Relaxed structures from a DFT study of Ti on Hf's site next to interstitial O in HfO2 (P21/c)

They can include metastable forms and reference structures, such as a clean host or a free molecule. Learned potentials proposed many of the starting structures, and made any amorphous part.

A periodic cell (Hf47O97Ti, charge +1, net moment 1 μB), relaxed in r2SCAN:
145
Lattice="-4.2421 10.3633 -5.2226 4.2421 10.3633 5.2226 11.0983 -5.1817 -5.2226" pbc="T T T"
Hf 7.641 7.674 -8.846
O 6.149 6.449 -7.94
O 6.681 3.938 -7.729
O 6.635 9.11 -7.7
O 8.517 1.748 -7.066
O 8.498 6.885 -7.069
O 3.36 6.895 -7.022
Hf 5.096 2.813 -6.75
Hf -0.031 7.99 -6.729
Hf 5.059 7.979 -6.716
Hf 7.312 0.236 -6.328
Hf 2.19 5.385 -6.315
Hf 7.312 5.402 -6.305
Hf 2.208 10.586 -6.318
Hf 7.309 10.585 -6.288
O 9.018 -0.86 -6.041
O 3.911 4.297 -6.024
O 9.026 4.305 -6.022
O 3.907 9.477 -6.008
O 9.012 9.459 -5.976
O -1.173 9.492 -5.929
O 10.974 -3.851 -5.31
O 5.734 1.34 -5.349
O 10.844 1.36 -5.335
O 0.635 6.516 -5.335
O 5.736 6.511 -5.326
O 10.856 6.52 -5.346
O 0.662 11.624 -5.341
O 5.747 11.697 -5.332
O 10.862 11.707 -5.332
O 6.232 3.854 -5.105
O 1.108 9.026 -5.056
O 6.232 9.027 -5.102
O 8.046 0.903 -4.444
O 2.941 6.023 -4.415
O 8.069 6.07 -4.43
O -1.981 11.206 -4.351
O 2.964 11.23 -4.414
O 8.065 11.245 -4.417
Hf 9.727 -0.186 -4.135
Hf 4.651 4.942 -4.119
Hf 9.772 4.967 -4.132
Ti -0.292 9.993 -4.101
Hf 4.664 10.138 -4.124
Hf 9.773 10.144 -4.114
Hf 9.775 15.334 -4.132
Hf 6.863 2.387 -3.696
Hf 11.984 2.376 -3.703
Hf 1.788 7.518 -3.69
Hf 6.874 7.55 -3.692
Hf 11.997 7.555 -3.695
Hf 1.746 12.695 -3.716
Hf 6.876 12.739 -3.698
Hf 12.007 12.753 -3.714
O 8.581 -1.708 -3.407
O 3.464 3.448 -3.394
O 8.589 3.476 -3.408
O 3.494 8.62 -3.42
O 8.588 8.649 -3.397
O -1.574 8.777 -3.447
O 3.467 13.815 -3.421
O 8.601 13.835 -3.423
O -1.749 14.005 -3.266
O 0.173 11.519 -2.789
O 5.313 1.254 -2.734
O 10.421 1.256 -2.722
O 0.188 6.431 -2.723
O 5.306 6.421 -2.72
O 10.43 6.44 -2.724
O 5.307 11.617 -2.723
O 10.446 11.64 -2.739
O 5.293 16.797 -2.726
O 5.784 -1.267 -2.474
O 0.691 3.903 -2.482
O 5.775 3.899 -2.476
O 10.916 3.925 -2.499
O 0.712 9.081 -2.519
O 5.797 9.096 -2.492
O 10.906 9.113 -2.49
O 0.654 14.253 -2.497
O 5.788 14.28 -2.5
O 2.554 1.574 -1.911
O 7.633 1.706 -1.816
O 12.737 1.707 -1.806
O 2.51 6.889 -1.804
O 7.621 6.882 -1.804
O 12.75 6.898 -1.801
O 2.475 12.088 -1.807
O 7.633 12.074 -1.821
O 2.499 17.269 -1.804
Hf -0.884 2.81 -1.513
Hf 4.197 2.761 -1.493
Hf 9.34 2.81 -1.523
Hf -0.873 8.009 -1.519
Hf 4.229 7.983 -1.521
Hf 9.334 7.987 -1.515
Hf -0.894 13.177 -1.495
Hf 4.206 13.166 -1.535
Hf 1.316 0.137 -1.155
Hf 1.318 5.402 -1.082
Hf 6.437 5.381 -1.091
Hf 11.556 5.401 -1.086
Hf 1.319 10.577 -1.103
Hf 6.444 10.58 -1.097
Hf 1.326 15.756 -1.091
O 3.025 4.3 -0.794
O 8.154 4.298 -0.8
O 13.296 4.321 -0.806
O 3.04 9.491 -0.82
O 8.15 9.475 -0.794
O 3.037 14.674 -0.804
O 4.868 6.502 -0.113
O 9.988 6.513 -0.11
O 4.859 11.692 -0.123
O 5.332 3.817 0.124
O 0.193 3.893 0.132
O 10.48 3.851 0.112
O 0.251 9.039 0.103
O 5.353 9.021 0.114
O 10.472 9.039 0.122
O 0.25 14.22 0.125
O 5.348 14.208 0.109
O 0.28 19.41 0.112
O 2.5 2.102 0.35
O 7.182 6.047 0.806
O 2.076 6.08 0.788
O 12.315 6.07 0.801
O 2.065 11.236 0.796
O 7.189 11.246 0.769
O 2.093 16.45 0.793
Hf 3.792 4.984 1.084
Hf 8.896 4.952 1.092
Hf 3.772 10.144 1.068
Hf 8.899 10.151 1.089
Hf 3.79 15.324 1.09
Hf 6.015 7.545 1.513
Hf 11.107 7.557 1.525
Hf 5.994 12.725 1.499
O 2.612 8.639 1.807
O 7.699 8.674 1.839
O 2.615 13.829 1.815
O 4.44 6.432 2.496
O 4.423 11.605 2.495
O 4.925 9.094 2.72
Hf 3.337 7.975 3.698

A periodic cell (Hf47O97Ti), relaxed in r2SCAN:
145
Lattice="-4.2421 10.3633 -5.2226 4.2421 10.3633 5.2226 11.0983 -5.1817 -5.2226" pbc="T T T"
Hf 7.72 7.607 -8.839
O 6.137 6.463 -7.936
O 6.686 3.935 -7.724
O 6.66 9.126 -7.723
O 8.476 1.749 -6.997
O 3.36 6.916 -7.011
Hf 5.103 2.822 -6.757
O 8.375 7.088 -6.821
Hf -0.057 8.015 -6.738
Hf 5.089 7.987 -6.734
Hf 7.316 0.216 -6.315
Hf 2.184 5.408 -6.309
Hf 7.317 5.418 -6.303
Hf 2.203 10.582 -6.317
Hf 7.324 10.601 -6.302
O 9.064 4.363 -6.084
O 9.044 -0.866 -6.045
O 3.91 4.316 -6.028
O -1.317 9.534 -6.032
O 3.914 9.499 -6.026
O 9.074 9.578 -6.035
O 10.959 -3.92 -5.391
O 0.646 11.687 -5.35
O 5.741 1.34 -5.342
O 10.859 1.323 -5.333
O 0.612 6.523 -5.331
O 5.724 6.516 -5.32
O 10.852 6.51 -5.324
O 5.74 11.708 -5.335
O 10.86 11.691 -5.332
O 6.231 3.854 -5.114
O 1.06 9.033 -5.115
O 6.234 9.032 -5.112
O -1.983 11.594 -4.821
O 8.04 0.854 -4.408
O 2.923 6.041 -4.405
O 8.023 5.99 -4.364
O 2.933 11.22 -4.404
O 8.043 11.226 -4.391
Hf 9.836 15.332 -4.159
Hf 9.763 -0.211 -4.137
Hf 4.648 4.962 -4.135
Hf 9.779 4.963 -4.133
Hf -0.481 10.135 -4.134
Hf 4.66 10.145 -4.133
Hf 9.779 10.16 -4.126
Hf 6.876 2.375 -3.71
Hf 12.003 2.376 -3.689
Hf 11.998 7.549 -3.69
Hf 1.745 7.551 -3.696
Hf 6.88 7.551 -3.704
O -2.487 10.824 -3.667
Hf 1.753 12.729 -3.701
Hf 12.007 12.742 -3.716
Hf 6.887 12.754 -3.699
O -1.515 8.475 -3.483
O 8.591 -1.716 -3.411
O 3.468 3.448 -3.403
O 8.614 3.431 -3.446
O 3.476 8.628 -3.428
O 8.613 8.617 -3.443
O -1.643 13.827 -3.363
O 3.478 13.815 -3.433
O 8.616 13.834 -3.432
O 5.302 1.258 -2.736
O 10.424 1.261 -2.723
O 0.204 6.407 -2.708
O 5.301 6.43 -2.72
O 10.421 6.434 -2.717
O 0.156 11.624 -2.731
O 5.307 11.623 -2.729
O 10.426 11.626 -2.724
O 5.284 16.814 -2.716
O 5.781 -1.251 -2.491
O 0.697 3.899 -2.487
O 5.784 3.915 -2.493
O 10.913 3.929 -2.499
O 0.692 9.116 -2.501
O 5.792 9.103 -2.505
O 10.915 9.106 -2.496
O 0.682 14.295 -2.499
O 5.789 14.299 -2.503
O 2.499 1.61 -1.871
O 7.612 1.731 -1.802
O 12.728 1.759 -1.781
O 2.502 6.889 -1.795
O 7.606 6.921 -1.789
O 12.74 6.904 -1.795
O 2.486 12.091 -1.801
O 7.618 12.102 -1.806
O 2.487 17.279 -1.788
Hf -0.868 2.78 -1.512
Hf 4.231 2.795 -1.526
Hf 9.34 2.809 -1.528
Hf -0.885 7.973 -1.525
Hf 4.219 7.984 -1.527
Hf 9.342 7.984 -1.525
Hf -0.903 13.186 -1.479
Hf 4.216 13.171 -1.536
Ti 1.351 0.266 -1.225
Hf 1.326 5.382 -1.08
Hf 6.437 5.402 -1.09
Hf 11.564 5.397 -1.075
Hf 1.319 10.576 -1.088
Hf 6.447 10.584 -1.105
Hf 1.322 15.754 -1.085
O 3.023 4.256 -0.781
O 8.163 4.326 -0.821
O 13.28 4.321 -0.813
O 3.048 9.498 -0.819
O 8.169 9.502 -0.827
O 3.052 14.683 -0.819
O 4.856 6.505 -0.111
O 9.983 6.517 -0.104
O 4.864 11.696 -0.127
O 0.226 3.818 0.129
O 5.353 3.839 0.109
O 10.473 3.856 0.113
O 0.253 9.018 0.115
O 5.361 9.022 0.109
O 10.473 9.027 0.115
O 0.25 14.198 0.12
O 5.355 14.209 0.105
O 0.257 19.362 0.093
O 2.064 6.029 0.823
O 7.17 6.05 0.815
O 12.323 6.064 0.806
O 2.065 11.217 0.814
O 7.186 11.237 0.778
O 2.041 16.353 0.833
Hf 3.788 4.957 1.102
Hf 8.898 4.971 1.089
Hf 3.791 10.144 1.081
Hf 8.904 10.15 1.078
Hf 3.783 15.318 1.093
Hf 6.001 7.559 1.523
Hf 11.121 7.552 1.529
Hf 5.992 12.729 1.489
O 2.645 8.627 1.798
O 7.716 8.651 1.806
O 2.639 13.787 1.799
O 4.433 6.454 2.498
O 4.448 11.614 2.487
O 4.956 9.173 2.743
Hf 3.383 8.011 3.717

A periodic cell (Hf47O97Ti, charge -2), relaxed in r2SCAN:
145
Lattice="-4.2421 10.3633 -5.2226 4.2421 10.3633 5.2226 11.0983 -5.1817 -5.2226" pbc="T T T"
Hf 7.737 7.56 -8.951
O 6.195 6.448 -7.994
O 6.594 3.926 -7.725
O 6.676 9.112 -7.72
O 8.563 1.764 -7.08
O 3.407 6.893 -7.028
O 8.497 6.892 -7.027
Hf 5.115 2.79 -6.763
Hf 5.133 7.962 -6.75
Hf -0.152 8.012 -6.597
Hf 7.322 0.27 -6.353
Hf 7.46 5.294 -6.356
Hf 2.207 5.402 -6.31
Hf 2.176 10.556 -6.294
Hf 7.332 10.573 -6.299
O 9.037 -0.839 -6.049
O 3.933 4.308 -6.039
O 3.939 9.481 -6.034
O 9.046 9.504 -6.037
O 8.987 4.152 -5.624
O 10.822 -3.817 -5.367
O 5.863 6.468 -5.377
O 10.854 11.726 -5.36
O 5.744 1.324 -5.321
O 10.861 1.363 -5.3
O 0.677 6.467 -5.315
O 10.851 6.512 -5.34
O 0.641 11.728 -5.328
O 5.754 11.682 -5.315
O 6.259 3.824 -5.107
O 6.246 9.002 -5.108
O 1.175 9.062 -5.09
O -1.211 8.123 -4.648
O 8.095 0.945 -4.456
O -2.181 11.301 -4.516
O 8.167 6.03 -4.365
O 2.982 6.074 -4.422
O 2.961 11.236 -4.413
O 8.062 11.22 -4.399
Hf 4.689 4.97 -4.167
Hf -0.586 10.066 -4.17
Hf 9.768 -0.208 -4.129
Hf 4.66 10.124 -4.139
Hf 9.827 10.197 -4.118
Hf 9.767 15.326 -4.135
Ti 9.669 4.884 -4.014
Hf -3.026 7.734 -3.757
Hf 6.862 2.367 -3.685
Hf 11.977 2.393 -3.674
Hf 6.935 7.534 -3.713
Hf 11.95 7.51 -3.713
Hf 1.724 7.552 -3.705
Hf 1.737 12.707 -3.7
Hf 6.873 12.724 -3.684
O 3.512 3.461 -3.453
O 8.592 -1.706 -3.419
O 3.473 8.638 -3.417
O 8.621 8.66 -3.412
O -1.636 13.821 -3.425
O 3.473 13.809 -3.408
O 8.568 13.819 -3.431
O 8.565 3.557 -3.285
O 5.332 6.444 -2.753
O -1.984 9.344 -2.773
O 5.304 1.264 -2.723
O 10.406 1.258 -2.707
O 0.17 6.44 -2.696
O 10.393 6.39 -2.726
O 0.189 11.588 -2.725
O 5.296 11.603 -2.717
O 10.436 11.624 -2.702
O 5.299 16.793 -2.689
O 5.784 -1.268 -2.477
O 0.658 3.946 -2.507
O 5.799 3.93 -2.49
O 10.881 3.914 -2.469
O 0.647 9.06 -2.476
O 5.811 9.096 -2.506
O 10.928 9.101 -2.491
O 0.674 14.274 -2.493
O 5.791 14.274 -2.485
O 7.629 1.701 -1.811
O 12.722 1.739 -1.784
O 2.428 1.885 -1.804
O 2.502 6.901 -1.81
O 7.628 6.905 -1.791
O 12.702 6.902 -1.8
O 2.491 12.079 -1.791
O 7.612 12.074 -1.792
O 2.44 17.256 -1.79
Hf -0.916 2.817 -1.542
Hf 4.216 2.82 -1.516
Hf 9.334 2.804 -1.47
Hf 4.221 7.987 -1.543
Hf 9.352 7.998 -1.517
Hf -0.887 13.149 -1.516
Hf 4.21 13.167 -1.519
Hf -0.87 8.073 -1.422
Hf 1.329 0.278 -1.163
O 3.187 -0.53 -1.105
Hf 1.312 5.414 -1.087
Hf 6.443 5.396 -1.082
Hf 11.535 5.4 -1.077
Hf 1.292 10.584 -1.078
Hf 6.44 10.569 -1.084
Hf 1.292 15.735 -1.07
O 8.144 4.3 -0.758
O 13.265 4.313 -0.809
O 3.053 4.353 -0.821
O 3.032 9.481 -0.814
O 8.16 9.484 -0.787
O 3.051 14.694 -0.821
O 4.87 6.517 -0.132
O 9.966 6.521 -0.095
O 4.87 11.689 -0.124
O 10.46 3.844 0.139
O 0.238 3.871 0.113
O 5.35 3.857 0.121
O 5.355 9.021 0.099
O 10.484 9.042 0.121
O 0.227 14.187 0.112
O 5.353 14.207 0.11
O 0.279 19.459 0.09
O 0.23 9.079 0.186
O 7.162 6.028 0.827
O 2.058 6.06 0.818
O 12.279 6.053 0.817
O 2.07 11.221 0.804
O 7.163 11.207 0.842
O 1.939 16.23 0.888
Hf 3.774 4.965 1.09
Hf 8.89 4.964 1.128
Hf 3.782 10.139 1.071
Hf 8.885 10.109 1.131
Hf 3.752 15.332 1.1
Hf 5.998 7.547 1.518
Hf 6.012 12.767 1.502
Hf 11.09 7.565 1.555
O 2.609 8.642 1.807
O 7.73 8.573 1.798
O 2.618 13.755 1.772
O 4.406 6.433 2.481
O 4.429 11.622 2.469
O 4.925 9.108 2.705
Hf 3.366 7.997 3.71
